Relaxed structures from a DFT study of a free-standing 1.13 nm thick (110) film of MoSi2 (I4/mmm); 5 atomic layers, with 5.6 O atoms/nm² adsorbed in an ordered layer on the top face

They can include metastable forms, forms that only their symmetry keeps from distorting, and reference structures, such as a clean host or a free molecule. Many lattices were held, and may come from another functional.

A film (5 Mo, 1 O and 10 Si atoms), relaxed in PBEsol:
16
Lattice="4.5187 0 0 2.2478 3.9199 0 0 0 24.1" pbc="T T F"
Si 2.288 1.325 7.539
Si 4.489 2.6 7.538
Mo 0.005 0.002 7.618
Si 1.116 0.646 9.765
Mo 3.388 1.961 9.81
Si 5.658 3.277 9.768
Si 2.262 1.307 12.031
Mo 2.251 3.918 12.041
Si 4.507 2.609 12.052
Si 1.136 0.644 14.308
Mo 3.396 1.96 14.283
Si 5.656 3.259 14.291
Mo 2.268 3.894 16.446
Si 4.526 2.752 16.54
Si 2.295 1.397 16.645
O 5.231 1.531 17.649

A film (5 Mo, 1 O and 10 Si atoms), relaxed in PBEsol:
16
Lattice="4.5187 0 0 2.2478 3.9199 0 0 0 24.1" pbc="T T F"
Si 2.291 1.329 7.489
Si 4.478 2.596 7.487
Mo 4.52 0.003 7.598
Si 1.109 0.645 9.724
Si 5.657 3.28 9.723
Mo 3.383 1.963 9.798
Mo 4.516 0.004 12.046
Si 2.26 1.315 11.992
Si 4.502 2.614 11.992
Si 1.115 0.656 14.258
Mo 3.378 1.966 14.294
Si 5.64 3.277 14.258
Si 2.285 1.341 16.522
Si 4.459 2.6 16.523
Mo 4.507 0.01 16.897
O 4.499 0.01 18.585

A film (5 Mo, 1 O and 10 Si atoms), relaxed in PBEsol:
16
Lattice="4.5187 0 0 2.2478 3.9199 0 0 0 24.1" pbc="T T F"
Si 2.259 1.321 7.561
Si 4.457 2.595 7.561
Mo 6.741 3.918 7.643
Si 1.086 0.644 9.789
Mo 3.357 1.96 9.833
Si 5.628 3.276 9.789
Mo 4.491 0.001 12.066
Si 2.234 1.313 12.063
Si 4.477 2.612 12.063
Si 1.075 0.666 14.318
Mo 3.345 1.981 14.317
Si 5.615 3.296 14.318
Mo 2.272 3.832 16.477
Si 2.308 1.184 16.574
Si 4.552 2.483 16.574
O 3.15 2.317 17.742

A film (5 Mo, 1 O and 10 Si atoms), relaxed in r2SCAN:
16
Lattice="4.5187 0 0 2.2478 3.9199 0 0 0 24.1" pbc="T T F"
Si 2.256 1.322 7.545
Si 4.458 2.598 7.545
Mo 4.492 0 7.624
Si 1.085 0.645 9.777
Mo 3.356 1.961 9.82
Si 5.628 3.277 9.777
Mo 4.491 0.002 12.064
Si 2.234 1.314 12.062
Si 4.476 2.612 12.062
Si 1.075 0.657 14.328
Mo 3.348 1.975 14.327
Si 5.622 3.292 14.328
Mo 2.264 3.846 16.5
Si 2.291 1.209 16.583
Si 4.538 2.511 16.583
O 3.184 2.259 17.762

A film (5 Mo, 1 O and 10 Si atoms), relaxed in r2SCAN:
16
Lattice="4.5187 0 0 2.2478 3.9199 0 0 0 24.1" pbc="T T F"
Mo 0.044 0.035 7.622
Si 2.325 1.357 7.55
Si 4.529 2.634 7.552
Si 1.156 0.68 9.783
Mo 3.428 1.995 9.82
Si 5.7 3.312 9.78
Mo 0.045 0.036 12.064
Si 2.308 1.347 12.078
Si 4.552 2.647 12.055
Si 1.16 0.693 14.328
Mo 3.417 1.992 14.315
Si 5.679 3.309 14.342
Mo 0.035 0.054 16.486
Si 2.298 1.193 16.58
Si 4.528 2.551 16.684
O 1.571 2.386 17.678
